Relaxed point defects in BaZnAsF (P4/nmm)

Each is one defect in a periodic cell, named by the atoms that it adds and removes. Nearby atoms may have rearranged, and its site needn't be the most stable one. Unless it was free, the lattice is the bulk crystal's, which may come from another functional.

F in place of one Zn atom (As16Ba16F17Zn15, charge -3), relaxed in r2SCAN+rVV10:
64
Lattice="-8.4299 -8.4299 0 8.4299 -8.4299 0 0 -8.4299 9.4748" pbc="T T T"
F -0.994 -15.804 0.003
F -5.27 -7.373 0.01
F -1.114 -7.373 0.005
F 3.161 -7.372 0.042
Ba -3.163 -11.585 1.549
Ba 1.056 -11.594 1.547
Ba 5.266 -11.591 1.544
Ba 1.031 -7.372 1.507
Ba 5.294 -7.374 1.507
Ba 1.086 -15.806 1.645
Ba -3.2 -7.373 1.644
Ba 1.055 -3.148 1.55
As -1.084 -17.931 3.212
As -5.268 -13.734 3.201
As -1.075 -13.676 3.214
As 3.159 -13.622 3.233
As -5.267 -9.547 3.238
As -1.028 -9.497 3.206
As 3.165 -9.445 3.203
As -1.029 -5.249 3.211
Zn 1.144 -17.758 4.697
Zn -1.281 -15.807 4.699
Zn 1.149 -13.856 4.709
Zn 5.177 -13.859 4.696
Zn -3.181 -13.707 4.694
Zn -5.27 -11.594 4.655
Zn -1.055 -11.584 4.702
Zn 3.159 -11.582 4.658
Zn 7.371 -11.591 4.702
Zn 1.077 -9.471 4.69
Zn 5.247 -9.478 4.702
Zn -3.247 -9.332 4.702
Zn -0.827 -7.374 4.702
Zn 3.166 -7.372 4.703
Zn 1.077 -5.272 4.694
As 0.639 -15.811 6.113
As 5.685 -15.806 6.11
As 1.055 -20.028 6.152
As -3.287 -15.807 6.203
As -3.165 -11.603 6.155
As 1.057 -11.574 6.152
As 5.266 -11.584 6.156
As 1.187 -7.374 6.196
F 3.163 -15.796 6.661
Ba 3.159 -17.902 7.836
Ba 3.158 -13.698 7.845
Ba -1.025 -22.147 7.852
Ba -5.272 -17.916 7.897
Ba -1.077 -17.896 7.858
Ba -5.27 -13.689 7.895
Ba -1.081 -13.71 7.858
Ba -1.023 -9.465 7.856
F -1.053 -20.022 9.434
F 1.043 -17.92 9.425
F 5.28 -17.919 9.42
F 1.039 -13.682 9.427
F 5.283 -13.687 9.423
F -1.054 -11.587 9.436
F 1.057 -22.15 9.468
F -5.27 -19.999 9.473
F 3.159 -20.032 9.468
F -7.372 -17.887 9.469
F -3.166 -17.887 9.468
F -3.168 -13.72 9.468

As in place of one F atom (As17Ba16F15Zn16, charge -2), loosely relaxed in r2SCAN+rVV10:
64
Lattice="-8.4299 -8.4299 0 8.4299 -8.4299 0 0 -8.4299 9.4748" pbc="T T T"
F -2.994 -9.639 0.004
F 3.162 -7.375 0.005
F -2.996 -5.111 0.007
F 3.169 -3.272 0.049
F -1.047 -3.156 -0.001
F 3.167 -11.479 0.051
Ba 0.846 -15.803 1.633
Ba -3.148 -11.598 1.58
Ba 1.053 -11.586 1.575
Ba 5.282 -11.58 1.579
Ba -2.931 -7.373 1.64
Ba 1.078 -7.374 1.599
Ba 5.253 -7.373 1.592
Ba 1.056 -3.16 1.573
As 3.169 -13.69 3.247
As -5.254 -9.485 3.247
As -1.074 -17.93 3.266
As -5.261 -13.685 3.287
As -1.07 -13.68 3.271
As -1.01 -9.52 3.277
As 3.168 -9.491 3.284
As -1.008 -5.226 3.276
Zn -1.063 -20.003 4.74
Zn -3.166 -17.905 4.741
Zn 1.065 -17.9 4.698
Zn -1.114 -15.809 4.732
Zn 3.159 -15.802 4.699
Zn -7.355 -13.69 4.749
Zn -3.159 -13.706 4.742
Zn 1.061 -13.711 4.71
Zn 5.277 -13.695 4.705
Zn -1.054 -11.603 4.74
Zn 3.157 -11.649 4.745
Zn -5.259 -11.529 4.747
Zn -3.151 -9.482 4.71
Zn 1.073 -9.495 4.743
Zn -5.273 -15.805 4.786
Zn -1.008 -7.372 4.752
As 1.032 -19.984 6.193
As -3.161 -15.806 6.222
As 1.049 -15.808 6.183
As 5.274 -15.803 6.176
As -3.129 -11.562 6.203
As 1.029 -11.626 6.202
As 5.291 -11.619 6.2
As 1.044 -7.378 6.209
Ba -5.277 -18.129 7.839
Ba -5.278 -13.483 7.842
Ba -1.059 -22.12 7.888
Ba -1.045 -17.919 7.892
Ba 3.163 -17.89 7.879
Ba -1.046 -13.694 7.894
Ba 3.164 -13.72 7.88
Ba -1.06 -9.488 7.889
F -0.935 -15.807 9.426
F 7.273 -15.804 9.424
F 0.909 -21.975 9.457
F -1.048 -20.024 9.474
F 1.072 -17.893 9.47
F 5.254 -17.891 9.47
As -5.243 -15.807 9.471
F 1.073 -13.715 9.47
F 5.255 -13.715 9.47
F 0.911 -9.636 9.451

As in place of one F atom (As17Ba16F15Zn16, charge -1, atomic moments summing to 0.6 μB), loosely relaxed in r2SCAN+rVV10:
64
Lattice="-8.4299 -8.4299 0 8.4299 -8.4299 0 0 -8.4299 9.4748" pbc="T T T"
F 3.165 -11.513 0.019
F -3.036 -9.604 0.006
As -5.252 -7.375 0.033
F 3.166 -7.376 0.006
F -3.071 -5.178 0.009
F 3.173 -3.237 0.017
Ba -3.149 -11.6 1.567
Ba 1.055 -11.581 1.563
Ba 5.276 -11.587 1.56
Ba 1.091 -7.374 1.596
Ba 5.246 -7.374 1.591
Ba 1.062 -3.156 1.554
Ba 0.789 -15.78 1.697
Ba -2.888 -7.392 1.689
As 3.169 -13.693 3.237
As -5.257 -9.481 3.231
As -1.078 -17.938 3.269
As -5.261 -13.681 3.281
As -1.079 -13.667 3.282
As -1.005 -9.521 3.284
As 3.173 -9.496 3.283
As -1.005 -5.23 3.274
Zn -1.062 -20.009 4.741
Zn 1.067 -17.901 4.694
Zn -1.115 -15.809 4.748
Zn 3.164 -15.803 4.694
Zn -7.356 -13.691 4.736
Zn -3.167 -13.695 4.739
Zn 1.064 -13.704 4.713
Zn 5.278 -13.698 4.701
Zn 3.156 -11.649 4.736
Zn -5.27 -11.528 4.73
Zn -3.153 -9.482 4.707
Zn 1.076 -9.5 4.738
Zn 5.267 -9.481 4.735
Zn -5.272 -15.804 4.77
Zn -1.058 -11.598 4.756
Zn -1.004 -7.374 4.768
As 1.033 -19.986 6.195
As -3.166 -15.804 6.219
As 1.05 -15.809 6.173
As 5.276 -15.806 6.173
As -3.147 -11.561 6.207
As 1.033 -11.625 6.213
As 5.287 -11.621 6.199
As 1.053 -7.379 6.207
Ba -5.252 -18.109 7.794
Ba -5.296 -13.502 7.801
Ba -1.056 -22.123 7.899
Ba -1.044 -17.917 7.902
Ba 3.165 -17.886 7.885
Ba -1.057 -13.7 7.91
Ba 3.164 -13.725 7.887
Ba -1.046 -9.482 7.906
F -0.941 -15.809 9.442
F 7.281 -15.802 9.44
F 0.95 -22.002 9.463
F -1.048 -20.023 9.47
F 1.074 -17.892 9.471
F 5.259 -17.894 9.471
F 1.071 -13.715 9.471
F 5.258 -13.716 9.472
F -1.048 -11.587 9.47
F 0.985 -9.574 9.46

As in place of one Ba atom (As17Ba15F16Zn16, charge +1), loosely relaxed in r2SCAN+rVV10:
64
Lattice="-8.4299 -8.4299 0 8.4299 -8.4299 0 0 -8.4299 9.4748" pbc="T T T"
F -3.134 -13.68 0.028
F 3.202 -11.592 0.004
F -3.187 -5.257 0.036
Ba 1.051 -11.512 1.469
Ba -3.234 -7.408 1.535
Ba 1.054 -7.367 1.488
Ba 5.351 -7.406 1.521
Ba 1.054 -3.056 1.512
Ba -3.174 -11.575 1.565
Ba 5.289 -11.577 1.565
As 1.066 -14.94 2.605
As -1.03 -17.9 3.222
As -5.262 -13.696 3.205
As -0.918 -13.685 3.228
As 3.027 -13.671 3.231
As -5.281 -9.477 3.227
As -1.044 -9.472 3.205
As 3.158 -9.472 3.196
As -1.046 -5.269 3.214
Zn -3.173 -9.543 4.639
Zn 5.287 -9.519 4.634
Zn 1.06 -17.966 4.673
Zn -5.287 -11.577 4.707
Zn 7.4 -11.572 4.69
Zn -0.987 -11.485 4.738
Zn 3.089 -11.466 4.743
Zn 1.059 -9.457 4.653
Zn -1.021 -7.4 4.7
Zn 3.134 -7.404 4.686
Zn 1.072 -5.29 4.73
Zn -1.034 -15.93 4.767
Zn 3.132 -15.941 4.781
Zn -3.361 -13.779 4.819
Zn 5.463 -13.773 4.81
Zn 1.051 -13.72 5.012
As -3.101 -11.675 6.121
As 5.21 -11.665 6.108
As 1.055 -20.051 6.188
As 5.26 -15.85 6.152
As -3.149 -15.849 6.155
As 1.05 -11.608 6.231
As 1.061 -7.413 6.171
As 1.051 -15.85 6.271
Ba -1.08 -17.953 7.888
Ba 3.19 -17.955 7.892
Ba -1.007 -22.17 7.959
Ba -5.287 -17.885 7.966
Ba -5.316 -13.745 7.975
Ba -1.088 -13.715 7.959
Ba 3.199 -13.711 7.955
Ba -1.033 -9.457 7.958
F 1.053 -9.62 9.315
F 1.044 -21.997 9.426
F 1.055 -17.889 9.38
F -5.171 -15.809 9.404
F 7.286 -15.808 9.388
F -5.23 -20.031 9.473
F -1.093 -20.02 9.474
F 5.261 -17.95 9.46
F -3.147 -17.947 9.461
F -1.094 -15.842 9.46
F 3.204 -15.84 9.455
F 1.056 -13.669 9.458
F -1.087 -11.601 9.47

As in place of one Ba atom (As17Ba15F16Zn16, charge -1), relaxed in r2SCAN+rVV10:
64
Lattice="-8.4299 -8.4299 0 8.4299 -8.4299 0 0 -8.4299 9.4748" pbc="T T T"
F -3.162 -13.686 0.007
F -1.109 -11.604 0.001
F -3.154 -9.517 0.022
F -1.088 -7.406 0.013
F -3.15 -5.254 0.018
F 3.185 -3.198 0.014
Ba 1.066 -11.663 1.497
Ba 1.059 -7.385 1.52
Ba 5.378 -7.388 1.525
Ba 1.051 -3.08 1.548
Ba -3.162 -11.605 1.578
Ba 5.292 -11.572 1.563
Ba -3.252 -7.382 1.557
As 1.181 -14.869 2.486
As -1.039 -17.891 3.245
As -5.224 -13.716 3.237
As -5.272 -9.507 3.22
As -1.035 -9.496 3.214
As 3.173 -9.457 3.213
As -1.066 -5.273 3.242
As -0.969 -13.725 3.309
As 3.195 -13.556 3.299
Zn -3.175 -9.544 4.646
Zn 1.054 -17.913 4.67
Zn 3.001 -15.878 4.681
Zn -5.26 -11.587 4.691
Zn -0.986 -11.56 4.733
Zn 7.365 -11.567 4.701
Zn 1.065 -9.47 4.686
Zn 5.288 -9.52 4.684
Zn -1.07 -7.405 4.706
Zn 3.149 -7.4 4.707
Zn 1.063 -5.281 4.722
Zn -1.037 -15.868 4.787
Zn -3.239 -13.809 4.838
Zn 5.311 -13.789 4.795
Zn 3.114 -11.471 4.769
Zn 1.079 -13.75 4.947
As 5.211 -15.901 6.146
As 1.059 -20.022 6.15
As -3.17 -15.891 6.226
As -3.106 -11.666 6.152
As 1.058 -11.588 6.236
As 5.232 -11.645 6.178
As 1.043 -7.396 6.166
As 1.031 -15.853 6.319
Ba -1.071 -22.158 7.876
Ba -1.071 -17.962 7.923
Ba 3.176 -17.959 7.9
Ba -5.269 -13.728 7.919
Ba -1.069 -13.724 7.936
Ba 3.184 -13.726 7.929
Ba -1.042 -9.465 7.926
Ba -5.297 -17.899 7.982
F 1.036 -21.816 9.121
F 7.236 -15.794 9.311
F 1.033 -9.632 9.348
F 1.06 -17.934 9.437
F -5.144 -15.79 9.369
F 3.223 -20.019 9.469
F 5.265 -17.94 9.462
F 3.198 -15.838 9.474
F 1.057 -13.687 9.472
F -1.07 -11.613 9.465

As in place of one Ba atom (As17Ba15F16Zn16, charge -3), loosely relaxed in r2SCAN+rVV10:
64
Lattice="-8.4299 -8.4299 0 8.4299 -8.4299 0 0 -8.4299 9.4748" pbc="T T T"
F -1.078 -11.645 0.082
F 1.04 -9.572 0.083
F -3.209 -9.508 0.08
F -1.144 -7.389 0.083
Ba 5.43 -11.432 1.358
Ba 1.024 -7.397 1.55
Ba 5.358 -7.368 1.523
Ba 1.058 -3.069 1.522
Ba -3.2 -11.628 1.593
Ba 1.087 -11.789 1.651
Ba -3.355 -7.337 1.654
As 2.048 -14.84 2.876
As 3.689 -13.168 3.133
As -5.317 -13.744 3.196
As -1.083 -9.505 3.241
As 3.192 -9.418 3.217
As -0.973 -5.235 3.229
As -1.044 -17.893 3.261
As -1.299 -13.703 3.331
As -5.289 -9.717 3.316
Zn 1.064 -9.515 4.645
Zn 3.151 -7.367 4.647
Zn 1.018 -17.974 4.739
Zn -3.301 -13.708 4.747
Zn -5.275 -11.727 4.736
Zn -1.133 -11.627 4.739
Zn 7.355 -11.568 4.736
Zn -3.206 -9.562 4.722
Zn 5.285 -9.502 4.723
Zn -1.089 -7.365 4.673
Zn 1.069 -5.272 4.671
Zn 2.967 -16.037 4.772
Zn -1.112 -15.837 4.752
Zn 0.828 -13.896 4.754
Zn 5.398 -13.643 4.771
Zn 3.211 -11.457 4.773
As 5.148 -15.783 6.081
As 1.072 -11.708 6.08
As 1.029 -7.41 6.127
As 1.029 -20.068 6.212
As -3.213 -15.833 6.207
As -3.179 -11.604 6.289
As 5.297 -11.558 6.299
As 0.934 -15.927 6.368
Ba -1.015 -9.453 7.786
Ba -1.049 -22.155 7.911
Ba -5.294 -17.915 7.921
Ba 3.093 -17.934 7.9
Ba -1.075 -13.767 7.894
Ba -5.291 -13.723 7.939
Ba 3.136 -13.721 7.86
Ba -1.102 -17.962 8.036
F 1.034 -21.944 9.278
F 5.265 -17.822 9.306
F -5.071 -15.825 9.275
F 7.217 -15.835 9.269
F -0.961 -11.601 9.308
F 1.028 -9.646 9.266
F 5.227 -13.694 9.439
F 3.183 -19.989 9.461
F 3.151 -15.811 9.474
F -3.128 -13.671 9.452
F 1.042 -13.706 9.464
F 3.164 -11.637 9.45

As in place of one Ba atom (As17Ba15F16Zn16, charge -2, atomic moments summing to 0.6 μB), loosely relaxed in r2SCAN+rVV10:
64
Lattice="-8.4299 -8.4299 0 8.4299 -8.4299 0 0 -8.4299 9.4748" pbc="T T T"
F -1.073 -11.614 0.035
F 3.172 -11.576 0.018
F 1.033 -9.551 0.045
F -3.173 -9.503 0.044
F -1.121 -7.397 0.049
F -3.147 -5.257 0.026
Ba 5.368 -11.484 1.443
Ba 1.039 -7.389 1.533
Ba 5.353 -7.359 1.509
Ba 1.062 -3.088 1.509
Ba 1.062 -11.749 1.62
Ba -3.192 -11.631 1.552
Ba -3.302 -7.374 1.637
As 2.042 -14.885 2.853
As -1.033 -17.888 3.234
As -5.299 -13.755 3.205
As -1.078 -9.507 3.235
As 3.17 -9.405 3.205
As -0.974 -5.251 3.218
As -1.275 -13.686 3.312
As 3.578 -13.233 3.298
As -5.268 -9.748 3.293
Zn 1.029 -17.982 4.706
Zn 3.067 -16.114 4.737
Zn -1.117 -15.832 4.73
Zn -5.273 -11.741 4.739
Zn -1.159 -11.608 4.745
Zn 7.362 -11.564 4.714
Zn -3.187 -9.594 4.718
Zn 1.039 -9.481 4.665
Zn 5.29 -9.473 4.687
Zn -1.069 -7.387 4.688
Zn 3.154 -7.365 4.667
Zn 1.074 -5.273 4.676
Zn 0.793 -13.794 4.755
Zn -3.28 -13.706 4.765
Zn 5.45 -13.698 4.773
Zn 3.14 -11.345 4.798
As 5.178 -15.817 6.097
As 1.036 -11.666 6.119
As 1.036 -7.394 6.148
As 1.028 -20.053 6.207
As -3.198 -15.834 6.213
As 5.262 -11.567 6.231
As 0.994 -15.864 6.255
As -3.194 -11.613 6.303
Ba 3.144 -13.716 7.843
Ba -1.033 -9.458 7.837
Ba -1.043 -22.15 7.916
Ba -5.289 -17.899 7.944
Ba 3.106 -17.938 7.914
Ba -1.083 -13.754 7.912
Ba -1.083 -17.944 7.966
Ba -5.297 -13.731 7.958
F 1.032 -21.965 9.31
F -5.092 -15.82 9.332
F 7.21 -15.823 9.274
F 1.029 -9.651 9.281
F 5.254 -17.869 9.37
F 1.048 -13.707 9.443
F 5.229 -13.692 9.418
F -1.017 -11.606 9.37
F 3.169 -11.636 9.433
F 3.156 -15.807 9.454

Ba in place of one F atom (As16Ba17F15Zn16, charge +3), loosely relaxed in r2SCAN+rVV10:
64
Lattice="-8.4299 -8.4299 0 8.4299 -8.4299 0 0 -8.4299 9.4748" pbc="T T T"
F -1.061 -7.376 0.045
F -1.067 -15.806 0.062
Ba 1.061 -11.628 1.498
Ba 5.228 -11.635 1.503
Ba -3.201 -11.546 1.503
Ba 1.061 -3.122 1.499
Ba 1.1 -7.376 1.554
Ba 5.192 -7.375 1.557
Ba 0.62 -15.806 2.008
Ba -2.772 -7.375 1.962
As 3.15 -13.795 3.16
As -5.28 -9.389 3.165
As -1.165 -17.957 3.292
As -5.284 -13.657 3.281
As -1.159 -13.65 3.295
As -0.973 -9.509 3.291
As 3.151 -9.524 3.282
As -0.97 -5.242 3.294
Zn 3.143 -11.727 4.637
Zn -5.292 -11.465 4.638
Zn 1.01 -17.889 4.701
Zn 3.154 -15.805 4.742
Zn -7.36 -13.671 4.736
Zn -3.203 -13.658 4.727
Zn 1.017 -13.721 4.701
Zn 5.294 -13.746 4.697
Zn -1.07 -11.578 4.737
Zn 7.361 -11.597 4.732
Zn -3.139 -9.452 4.694
Zn 1.073 -9.511 4.726
Zn 5.224 -9.527 4.729
Zn 3.14 -7.371 4.729
Zn -1.198 -15.806 4.843
Zn -0.944 -7.38 4.846
As 1 -19.929 6.158
As 0.998 -15.807 6.165
As 5.297 -15.814 6.178
As 1.007 -11.679 6.155
As 5.29 -11.697 6.153
As -3.144 -11.491 6.156
As -3.277 -15.806 6.287
As 1.144 -7.378 6.301
Ba -5.274 -13.288 7.463
Ba 3.158 -9.894 7.463
Ba -1.109 -17.889 7.945
Ba 3.145 -17.851 7.897
Ba 3.145 -13.761 7.896
Ba -1.109 -13.721 7.946
Ba -1.028 -22.15 7.96
Ba -1.028 -9.463 7.96
F 3.148 -20.021 9.399
F 3.148 -11.592 9.4
F 1.287 -22.376 9.47
F -1.073 -20.013 9.466
F 1.032 -17.916 9.459
F 5.255 -17.919 9.466
F -7.142 -17.666 9.47
F -3.443 -17.645 9.459
Ba -5.325 -15.806 9.468
F 3.147 -15.807 9.466
F -3.443 -13.967 9.459
F 1.033 -13.694 9.46
F 5.256 -13.692 9.466
F -1.073 -11.599 9.467

Ba in place of one As atom (As15Ba17F16Zn16, charge +1), relaxed in r2SCAN+rVV10:
64
Lattice="-8.4299 -8.4299 0 8.4299 -8.4299 0 0 -8.4299 9.4748" pbc="T T T"
F -3.087 -13.664 0.039
F -5.233 -11.555 0.018
F -1.093 -11.626 0.015
F 3.197 -11.628 0.016
F -3.24 -9.514 0.034
F 5.344 -9.514 0.037
F -3.239 -5.234 0.032
F -1.093 -3.125 0.016
Ba 1.052 -15.802 1.523
Ba 1.053 -11.577 1.503
Ba -3.177 -7.373 1.534
Ba 5.285 -7.372 1.545
Ba 1.051 -3.177 1.504
Ba -3.163 -11.59 1.658
Ba 5.267 -11.592 1.657
Ba 1.047 -7.372 1.753
As -1.026 -17.893 3.226
As -1.025 -13.716 3.231
As 3.141 -13.733 3.226
As -5.292 -9.447 3.235
As -5.28 -13.705 3.257
As -1.039 -9.473 3.26
As 3.158 -9.469 3.258
As -1.046 -5.284 3.255
Zn 3.105 -11.625 4.648
Zn -0.999 -19.993 4.653
Zn -3.107 -17.832 4.668
Zn 1.051 -17.768 4.694
Zn -3.113 -13.781 4.663
Zn 1.06 -13.848 4.699
Zn 5.224 -13.788 4.668
Zn -5.327 -11.553 4.659
Zn -0.995 -11.62 4.667
Zn 1.065 -9.509 4.713
Zn -3.198 -9.401 4.67
Zn 1.049 -5.241 4.709
Zn -5.258 -15.797 4.791
Zn -1.07 -7.382 4.793
Zn -0.808 -15.803 4.975
Zn 2.911 -15.805 4.979
As 5.269 -11.591 6.048
As -3.16 -11.593 6.053
As 1.054 -19.89 6.198
As -3.178 -15.805 6.203
As 5.283 -15.809 6.209
As 1.061 -11.719 6.198
As 1.054 -7.375 6.177
Ba 1.05 -15.808 7.678
Ba -1.351 -18.135 7.843
Ba 3.455 -18.135 7.842
Ba -1.346 -13.478 7.844
Ba 3.457 -13.474 7.843
Ba -1.024 -22.15 7.859
Ba -5.301 -17.89 7.856
Ba -5.303 -13.721 7.856
Ba -1.021 -9.459 7.861
F 1.053 -17.838 9.269
F -1.019 -15.806 9.311
F 3.136 -15.806 9.299
F 1.054 -13.778 9.27
F 1.053 -22.112 9.425
F -5.266 -15.805 9.428
F 7.373 -15.805 9.43
F 1.055 -9.497 9.429

Ba in place of one As atom (As15Ba17F16Zn16, charge +3), loosely relaxed in r2SCAN+rVV10:
64
Lattice="-8.4299 -8.4299 0 8.4299 -8.4299 0 0 -8.4299 9.4748" pbc="T T T"
F -3.087 -13.66 0.059
F -1.094 -11.661 0.054
F 3.202 -11.667 0.063
F -5.23 -11.514 0.067
F -3.228 -9.525 0.058
F 5.342 -9.521 0.057
F -3.229 -5.225 0.059
F -1.094 -3.092 0.057
Ba 1.051 -15.807 1.48
Ba 1.05 -11.575 1.512
Ba -3.146 -7.376 1.509
Ba 5.256 -7.377 1.512
Ba 1.049 -3.171 1.518
Ba -3.157 -11.587 1.687
Ba 5.272 -11.59 1.689
Ba 1.045 -7.378 1.729
As -1.026 -17.886 3.23
As -1.024 -13.722 3.228
As 3.129 -13.725 3.225
As -5.301 -9.453 3.23
As -5.274 -13.707 3.261
As -1.045 -9.471 3.272
As 3.157 -9.474 3.263
As -1.049 -5.275 3.27
Zn -1.002 -19.993 4.7
Zn -3.135 -17.855 4.682
Zn 1.05 -17.761 4.684
Zn -5.235 -15.807 4.729
Zn -0.926 -15.801 4.678
Zn 3.017 -15.801 4.67
Zn -3.137 -13.764 4.682
Zn 1.053 -13.844 4.683
Zn 5.241 -13.76 4.685
Zn -7.371 -13.66 4.713
Zn -5.331 -11.565 4.692
Zn -0.993 -11.616 4.694
Zn 3.105 -11.617 4.698
Zn 1.063 -9.519 4.719
Zn -3.186 -9.416 4.682
Zn -1.095 -7.371 4.734
As -3.161 -11.594 6.055
As 5.269 -11.59 6.067
As 1.055 -19.88 6.205
As -3.01 -15.81 6.218
As 5.106 -15.805 6.223
As 1.059 -11.733 6.204
As 1.052 -7.373 6.175
Ba 1.072 -15.805 7.662
Ba -1.027 -22.154 7.879
Ba -1.323 -18.183 7.912
Ba 3.433 -18.192 7.92
Ba -5.295 -17.887 7.88
Ba -5.295 -13.728 7.879
Ba -1.316 -13.434 7.917
Ba 3.432 -13.418 7.925
Ba -1.025 -9.458 7.88
F 1.054 -17.833 9.236
F 1.056 -13.784 9.244
F -0.956 -15.808 9.252
F 3.072 -15.807 9.259
F 1.053 -22.108 9.422
F -5.246 -15.807 9.426
F 7.358 -15.806 9.424
F 1.054 -9.504 9.423

Ba in place of one As atom (As15Ba17F16Zn16, charge +5), loosely relaxed in r2SCAN+rVV10:
64
Lattice="-8.4299 -8.4299 0 8.4299 -8.4299 0 0 -8.4299 9.4748" pbc="T T T"
F -1.067 -15.806 0.017
F 1.052 -13.683 0.02
F -5.253 -7.375 0.018
F 1.052 -1.067 0.019
F -3.084 -13.653 0.092
F -1.091 -11.66 0.094
F 3.198 -11.665 0.1
F -5.23 -11.515 0.1
F -3.236 -9.525 0.091
F 5.345 -9.526 0.092
F -3.236 -5.225 0.091
F -1.093 -3.091 0.093
Ba 1.052 -11.541 1.49
Ba -3.107 -7.374 1.48
Ba 5.213 -7.375 1.479
Ba 1.052 -3.213 1.485
Ba 1.053 -15.806 1.568
Ba 1.046 -7.373 1.554
Ba -3.158 -11.587 1.706
Ba 5.27 -11.593 1.703
As -5.287 -13.717 3.237
As -1.031 -9.461 3.242
As 3.15 -9.47 3.237
As -1.041 -5.28 3.242
As -1.02 -17.868 3.312
As -1.02 -13.739 3.32
As 3.128 -13.747 3.315
As -5.301 -9.438 3.321
Zn 1.055 -18.232 4.542
Zn 1.058 -13.382 4.547
Zn -1.382 -15.805 4.557
Zn 3.487 -15.807 4.561
Zn -3.219 -13.713 4.734
Zn 5.319 -13.708 4.736
Zn -5.286 -11.649 4.748
Zn 7.387 -11.64 4.748
Zn -1.038 -11.531 4.747
Zn -3.1 -9.467 4.734
Zn 1.064 -9.456 4.691
Zn 5.22 -9.474 4.731
Zn -1.028 -7.369 4.702
Zn 3.135 -7.38 4.701
Zn 1.054 -5.301 4.692
Zn 3.149 -11.539 4.752
As -3.161 -11.592 6.112
As 5.272 -11.586 6.119
As 1.051 -19.964 6.249
As 1.055 -7.379 6.198
As -3.105 -15.81 6.264
As 5.209 -15.805 6.271
As 1.054 -11.646 6.251
Ba 1.065 -15.802 7.261
Ba -1.011 -22.164 7.936
Ba -5.309 -17.874 7.939
Ba -5.31 -13.735 7.937
Ba -1.013 -9.447 7.936
Ba -1.334 -18.189 7.952
Ba 3.441 -18.196 7.959
Ba -1.332 -13.423 7.953
Ba 3.436 -13.419 7.963
F 1.053 -17.739 9.052
F -0.892 -15.807 9.079
F 2.996 -15.807 9.077
F 1.053 -13.871 9.058

Ba in place of one As atom (As15Ba17F16Zn16, charge +2, atomic moments summing to 0.5 μB), relaxed in r2SCAN+rVV10:
64
Lattice="-8.4299 -8.4299 0 8.4299 -8.4299 0 0 -8.4299 9.4748" pbc="T T T"
F -1.095 -11.642 0.034
F 3.2 -11.647 0.038
F -5.231 -11.534 0.041
F -3.234 -9.52 0.046
F 5.343 -9.519 0.048
F -3.234 -5.23 0.046
F -1.095 -3.111 0.034
F -3.087 -13.661 0.051
Ba 1.052 -15.805 1.501
Ba 1.052 -11.58 1.509
Ba -3.165 -7.376 1.523
Ba 5.273 -7.375 1.532
Ba 1.051 -3.17 1.511
Ba -3.162 -11.588 1.677
Ba 5.268 -11.591 1.674
Ba 1.046 -7.376 1.746
As -1.027 -17.885 3.227
As -1.031 -13.723 3.231
As 3.136 -13.737 3.228
As -5.293 -9.447 3.236
As -5.28 -13.705 3.259
As -1.041 -9.472 3.265
As 3.157 -9.472 3.262
As -1.048 -5.279 3.263
Zn -1.002 -19.991 4.678
Zn -3.119 -17.839 4.673
Zn 1.05 -17.774 4.688
Zn -3.131 -13.769 4.676
Zn 1.053 -13.839 4.688
Zn 5.231 -13.774 4.675
Zn -5.329 -11.562 4.683
Zn -0.992 -11.618 4.682
Zn 3.111 -11.622 4.675
Zn 1.064 -9.51 4.714
Zn -3.189 -9.411 4.679
Zn 1.052 -5.24 4.708
Zn -5.244 -15.801 4.772
Zn -0.849 -15.802 4.827
Zn 2.959 -15.805 4.825
Zn -1.089 -7.375 4.774
As -3.159 -11.593 6.06
As 5.271 -11.589 6.057
As 1.054 -19.888 6.202
As -3.107 -15.805 6.21
As 5.207 -15.806 6.216
As 1.062 -11.724 6.201
As 1.051 -7.375 6.177
Ba 1.061 -15.806 7.646
Ba -1.027 -22.152 7.87
Ba -1.34 -18.158 7.874
Ba 3.45 -18.168 7.878
Ba -5.296 -17.887 7.868
Ba -5.297 -13.724 7.869
Ba -1.339 -13.454 7.875
Ba 3.451 -13.444 7.881
Ba -1.026 -9.459 7.87
F 1.053 -17.832 9.245
F -0.985 -15.806 9.278
F 3.104 -15.807 9.277
F 1.054 -13.783 9.251
F 1.053 -22.11 9.423
F -5.256 -15.806 9.427
F 7.365 -15.806 9.427
F 1.054 -9.5 9.424

Ba in place of one As atom (As15Ba17F16Zn16, charge +4, atomic moments summing to 0.4 μB), loosely relaxed in r2SCAN+rVV10:
64
Lattice="-8.4299 -8.4299 0 8.4299 -8.4299 0 0 -8.4299 9.4748" pbc="T T T"
F -3.086 -13.656 0.079
F -1.095 -11.66 0.073
F 3.198 -11.671 0.083
F -5.231 -11.511 0.082
F -3.232 -9.524 0.073
F 5.343 -9.523 0.077
F -3.232 -5.225 0.073
F -1.095 -3.093 0.072
Ba 1.052 -15.804 1.522
Ba 1.05 -11.554 1.505
Ba -3.121 -7.375 1.493
Ba 5.226 -7.376 1.501
Ba 1.049 -3.195 1.503
Ba 1.048 -7.375 1.647
Ba -3.162 -11.586 1.695
Ba 5.269 -11.593 1.694
As -1.035 -17.888 3.25
As -5.28 -13.703 3.25
As -1.029 -13.724 3.253
As 3.136 -13.724 3.26
As -5.301 -9.454 3.257
As -1.046 -9.469 3.261
As 3.151 -9.471 3.257
As -1.047 -5.279 3.262
Zn 1.041 -17.989 4.603
Zn -1.131 -15.805 4.605
Zn 3.269 -15.805 4.583
Zn 1.053 -13.626 4.611
Zn -1.022 -20.03 4.726
Zn -3.172 -13.736 4.698
Zn 5.281 -13.735 4.716
Zn -5.304 -11.599 4.725
Zn -1.017 -11.583 4.724
Zn 3.13 -11.576 4.73
Zn -3.152 -9.451 4.707
Zn 1.057 -9.493 4.705
Zn 5.26 -9.446 4.703
Zn -1.067 -7.374 4.717
Zn 3.165 -7.37 4.712
Zn 1.057 -5.257 4.703
As -3.158 -11.597 6.094
As 5.273 -11.588 6.098
As 1.056 -19.911 6.222
As -3.044 -15.805 6.228
As 5.139 -15.81 6.244
As 1.058 -11.696 6.224
As 1.05 -7.375 6.182
Ba 1.077 -15.809 7.513
Ba -1.028 -22.158 7.905
Ba -1.325 -18.179 7.935
Ba 3.437 -18.195 7.949
Ba -5.296 -17.88 7.904
Ba -5.296 -13.732 7.904
Ba -1.326 -13.432 7.934
Ba 3.438 -13.418 7.95
Ba -1.027 -9.454 7.905
F 1.055 -17.8 9.173
F -0.925 -15.806 9.179
F 3.044 -15.807 9.19
F 1.055 -13.816 9.174
F 1.052 -22.108 9.452
F -5.249 -15.806 9.455
F 7.357 -15.806 9.456
F 1.052 -9.5 9.451
